Relaxed structures: Fm-3m PbS(110) on Pnma CaTiO3(100)

3 cells of PbS(110) on 2 of CaTiO3(100), with [1-1-2] along [010]; the film is strained by +4.7% and +4.2% in the plane and −3.6% along its normal. The learned potential PET-MAD placed the film on the substrate, for up to three pairs of terminations. DFT then relaxed up to 6 Å on each side of the interface, with the rest of the substrate held and the rest of the film rigid, and the same atoms of each slab alone.

The interface (28 Ca, 84 O, 33 Pb, 33 S and 28 Ti atoms), relaxed in r2SCAN+rVV10:
206
Lattice="0 7.62 0 -10.725 0 0 0 0 53.76" pbc="T T F"
O -7.066 0.098 6.663
O -1.703 0.098 6.663
O -7.066 3.716 6.659
O -1.704 3.716 6.659
O -10.36 1.906 7.315
O -4.997 1.906 7.315
Ca -8.032 5.717 7.419
Ca -2.67 5.717 7.419
O -5.432 5.716 7.54
O -0.069 5.716 7.54
Ti -5.592 0.077 7.612
Ti -0.229 0.077 7.612
Ti -5.592 3.736 7.61
Ti -0.23 3.736 7.61
Ca -8.136 1.908 7.736
Ca -2.773 1.908 7.736
O -9.077 4.031 8.681
O -3.715 4.031 8.681
O -9.077 7.401 8.681
O -3.715 7.401 8.681
O -6.397 0.264 9.234
O -1.035 0.264 9.234
O -6.396 3.547 9.234
O -1.033 3.547 9.234
Ca -10.694 5.715 10.067
Ca -5.332 5.715 10.067
O -8.434 1.906 10.21
O -3.071 1.906 10.21
Ti -8.12 3.816 10.271
Ti -2.758 3.816 10.271
Ti -8.121 7.617 10.271
Ti -2.758 7.617 10.271
O -7.649 5.715 10.368
O -2.286 5.715 10.368
Ca -5.449 1.905 10.595
Ca -0.086 1.905 10.595
O -9.606 4.124 11.438
O -4.244 4.124 11.438
O -9.606 7.306 11.438
O -4.244 7.306 11.438
O -6.922 0.304 11.882
O -1.559 0.304 11.882
O -6.922 3.506 11.882
O -1.559 3.506 11.882
Ca -8.088 5.715 12.8
Ca -2.725 5.715 12.8
O -10.317 1.905 12.926
O -4.954 1.905 12.926
Ti -5.363 0 13.025
Ti 0 0 13.025
Ti -5.363 3.81 13.025
Ti 0 3.81 13.025
O -5.771 5.715 13.124
O -0.408 5.715 13.124
Ca -8 1.905 13.25
Ca -2.637 1.905 13.25
O -9.166 4.114 14.168
O -3.803 4.114 14.168
O -9.166 7.316 14.168
O -3.803 7.316 14.168
O -6.485 0.304 14.604
O -1.122 0.304 14.604
O -6.485 3.506 14.604
O -1.122 3.506 14.604
Ca -10.681 5.715 15.522
Ca -5.319 5.715 15.522
O -8.452 1.905 15.648
O -3.089 1.905 15.648
Ti -8.044 0 15.747
Ti -2.681 0 15.747
Ti -8.044 3.81 15.747
Ti -2.681 3.81 15.747
O -7.636 5.715 15.846
O -2.273 5.715 15.846
Ca -5.406 1.905 15.972
Ca -0.044 1.905 15.972
O -9.603 4.114 16.89
O -4.24 4.114 16.89
O -9.603 7.316 16.89
O -4.24 7.316 16.89
O -6.922 0.304 17.326
O -1.559 0.304 17.326
O -6.922 3.506 17.326
O -1.559 3.506 17.326
Ca -8.088 5.715 18.244
Ca -2.725 5.715 18.244
O -10.317 1.905 18.37
O -4.954 1.905 18.37
Ti -5.363 0 18.469
Ti 0 0 18.469
Ti -5.363 3.81 18.469
Ti 0 3.81 18.469
O -5.771 5.715 18.568
O -0.408 5.715 18.568
Ca -8 1.905 18.694
Ca -2.637 1.905 18.694
O -9.169 4.098 19.584
O -3.83 4.107 19.611
O -9.2 7.332 19.613
O -3.826 7.317 19.599
O -6.51 0.307 20.061
O -1.143 0.306 20.06
O -6.493 3.503 20.059
O -1.138 3.486 20.073
Ca -5.316 5.703 20.87
Ca -10.678 5.762 20.907
O -3.121 1.9 21.105
Ti -8.039 0.003 21.25
Ti -2.629 0.012 21.21
O -8.436 1.916 21.155
Ti -7.985 3.827 21.189
Ti -2.629 3.787 21.226
O -7.665 5.718 21.268
O -2.295 5.706 21.27
Ca -5.417 1.902 21.396
Ca -0.029 1.858 21.412
O -9.694 4.131 22.203
O -4.349 4.121 22.293
O -9.694 7.35 22.299
O -4.34 7.266 22.26
O -7.023 0.222 22.84
O -1.703 0.246 22.82
O -7.005 3.603 22.816
O -1.698 3.55 22.851
O -10.527 1.918 23.747
Ca -2.595 5.756 23.664
O -5.15 1.895 23.813
Ti -10.573 3.904 23.768
Ca -8.076 5.685 23.759
Ti -5.244 7.505 23.806
Ti -5.206 3.853 23.883
Ti -10.578 0.009 24.022
Ca -8.1 1.972 24.002
O -0.363 5.723 24.073
Ca -2.778 1.824 24.216
O -5.854 5.68 24.235
O -9.141 3.857 24.81
O -8.993 7.586 24.846
O -3.667 4.028 24.874
O -3.881 7.358 24.914
S -1.23 0.553 26.223
Pb -4.318 5.365 26.749
S -6.083 3.247 26.771
Pb -0.292 3.042 26.915
Pb -7.885 0.238 27.064
S -9.325 5.66 27.254
S -2.324 4.177 28.639
Pb -4.232 1.902 28.703
Pb -0.566 6.874 28.656
S -9.495 1.786 28.777
Pb -7.638 4.299 28.869
S -5.955 6.816 28.933
S -5.539 3.106 30.817
S -2.306 0.699 30.894
Pb -0.691 2.941 30.928
Pb -4.096 5.566 30.852
Pb -7.714 0.342 30.971
S -9.407 5.78 31.017
S -9.467 1.785 32.918
Pb -4.104 1.785 32.918
Pb -7.679 4.325 32.918
S -2.317 4.325 32.918
S -5.891 6.865 32.918
Pb -0.529 6.865 32.918
Pb -7.679 0.515 34.944
S -2.317 0.515 34.944
S -5.891 3.055 34.944
Pb -0.529 3.055 34.944
S -9.467 5.595 34.944
Pb -4.104 5.595 34.944
S -9.467 1.785 36.97
Pb -4.104 1.785 36.97
Pb -7.679 4.325 36.97
S -2.317 4.325 36.97
S -5.891 6.865 36.97
Pb -0.529 6.865 36.97
Pb -7.679 0.515 38.996
S -2.317 0.515 38.996
S -5.891 3.055 38.996
Pb -0.529 3.055 38.996
S -9.467 5.595 38.996
Pb -4.104 5.595 38.996
S -9.467 1.785 41.022
Pb -4.104 1.785 41.022
Pb -7.679 4.325 41.022
S -2.317 4.325 41.022
S -5.891 6.865 41.022
Pb -0.529 6.865 41.022
Pb -7.776 0.376 42.99
S -2.178 0.715 42.953
Pb -0.626 2.916 42.99
S -5.753 3.255 42.953
Pb -4.201 5.456 42.99
S -9.328 5.795 42.953
Pb -4.166 1.709 45.225
Pb -7.741 4.249 45.225
Pb -0.591 6.789 45.225
S -9.583 1.62 45.326
S -2.433 4.16 45.326
S -6.008 6.7 45.326
S -2.524 0.227 46.974
S -6.099 2.767 46.974
S -9.674 5.307 46.974
Pb -7.622 0.603 47.071
Pb -0.472 3.143 47.071
Pb -4.047 5.683 47.071

The strained slab of Fm-3m PbS(110) alone (33 Pb and 33 S atoms), relaxed in r2SCAN+rVV10:
66
Lattice="0 7.62 0 -10.725 0 0 0 0 33.6" pbc="T T F"
Pb -7.916 0.169 6.724
Pb -0.766 2.707 6.726
Pb -4.341 5.248 6.726
S -2.283 0.564 6.792
S -5.858 3.105 6.79
S -9.433 5.645 6.792
Pb -4.196 1.648 8.547
S -9.551 1.653 8.48
Pb -7.77 4.187 8.547
S -2.4 4.194 8.48
S -5.976 6.735 8.48
Pb -0.621 6.727 8.548
Pb -7.789 0.351 10.773
S -2.195 0.691 10.802
Pb -0.639 2.892 10.771
S -5.771 3.231 10.803
Pb -4.215 5.432 10.771
S -9.345 5.77 10.802
S -9.473 1.773 12.742
Pb -4.11 1.773 12.742
Pb -7.685 4.313 12.742
S -2.323 4.313 12.742
S -5.898 6.853 12.742
Pb -0.535 6.853 12.742
Pb -7.685 0.503 14.768
S -2.323 0.503 14.768
S -5.898 3.043 14.768
Pb -0.535 3.043 14.768
S -9.473 5.582 14.768
Pb -4.11 5.582 14.768
S -9.473 1.773 16.794
Pb -4.11 1.773 16.794
Pb -7.685 4.313 16.794
S -2.323 4.313 16.794
S -5.898 6.853 16.794
Pb -0.535 6.853 16.794
Pb -7.685 0.503 18.82
S -2.323 0.503 18.82
S -5.898 3.043 18.82
Pb -0.535 3.043 18.82
S -9.473 5.582 18.82
Pb -4.11 5.582 18.82
S -9.473 1.773 20.846
Pb -4.11 1.773 20.846
Pb -7.685 4.313 20.846
S -2.323 4.313 20.846
S -5.898 6.853 20.846
Pb -0.535 6.853 20.846
Pb -7.782 0.363 22.814
S -2.184 0.702 22.777
Pb -0.632 2.903 22.814
S -5.759 3.242 22.777
Pb -4.207 5.443 22.814
S -9.334 5.782 22.777
Pb -4.172 1.696 25.049
Pb -7.747 4.236 25.049
Pb -0.597 6.776 25.049
S -9.589 1.608 25.15
S -2.439 4.148 25.15
S -6.014 6.688 25.15
S -2.53 0.214 26.798
S -6.106 2.754 26.798
S -9.681 5.294 26.798
Pb -7.628 0.59 26.895
Pb -0.478 3.13 26.895
Pb -4.053 5.67 26.895
